Relaxed crystal structures

Ba2NiWO6 (I4/mmm), no spin, relaxed in r2SCAN+U:
{"group": "I4/mmm", "cell": {"a": 5.406, "c": 9.263}, "sites": [["Ba", "4d", 0, 0.5, 0.25], ["Ni", "2a", 0, 0, 0], ["W", "2b", 0, 0, 0.5], ["O", "4e", 0, 0, 0.2934], ["O", "8h", 0.2479, 0.2479, 0]]}

Hg2NiWO6 (P-1), relaxed in r2SCAN+U:
{"group": "P-1", "cell": {"a": 5.107, "b": 5.182, "c": 12.552, "alpha": 96.11, "beta": 92.34, "gamma": 116.92}, "sites": [["Hg", "2i", 0.0521, 0.1799, 0.0848], ["Hg", "2i", 0.1668, 0.2798, 0.4588], ["Ni", "2i", 0.1924, 0.47, 0.7108], ["W", "2i", 0.4639, 0.8746, 0.2784], ["O", "2i", 0.1192, 0.5277, 0.2074], ["O", "2i", 0.195, 0.852, 0.3787], ["O", "2i", 0.2129, 0.7714, 0.6331], ["O", "2i", 0.2756, 0.2326, 0.7921], ["O", "2i", 0.4219, 0.3726, 0.6164], ["O", "2i", 0.465, 0.1366, 0.1967]]}

Hg2NiWO6 (R3), relaxed in r2SCAN+U:
{"group": "R3", "cell": {"a": 5.23, "c": 36.276}, "sites": [["Ni", "3a", 0, 0, 0.6667], ["Ni", "3a", 0, 0, 0.4535], ["W", "3a", 0, 0, 0.3272], ["W", "3a", 0, 0, 0.0576], ["Hg", "3a", 0, 0, 0.768], ["Hg", "3a", 0, 0, 0.1541], ["Hg", "3a", 0, 0, 0.8625], ["Hg", "3a", 0, 0, 0.9335], ["O", "9b", 0.3727, 0.9859, 0.9691], ["O", "9b", 0.3011, 0.319, 0.0267], ["O", "9b", 0.2488, 0.925, 0.0884], ["O", "9b", 0.4038, 0.4223, 0.1497]]}

Hg2NiWO6 (P312), relaxed in r2SCAN+U:
{"group": "P312", "cell": {"a": 5.23, "c": 12.164}, "sites": [["Ni", "1c", "1/3", "2/3", 0], ["Ni", "1e", "2/3", "1/3", 0], ["W", "2g", 0, 0, 0.165], ["Hg", "2h", "1/3", "2/3", 0.2757], ["Hg", "2i", "2/3", "1/3", 0.3948], ["O", "6l", 0.3117, -0.0169, 0.0852], ["O", "6l", 0.3115, 0.2526, 0.2635]]}
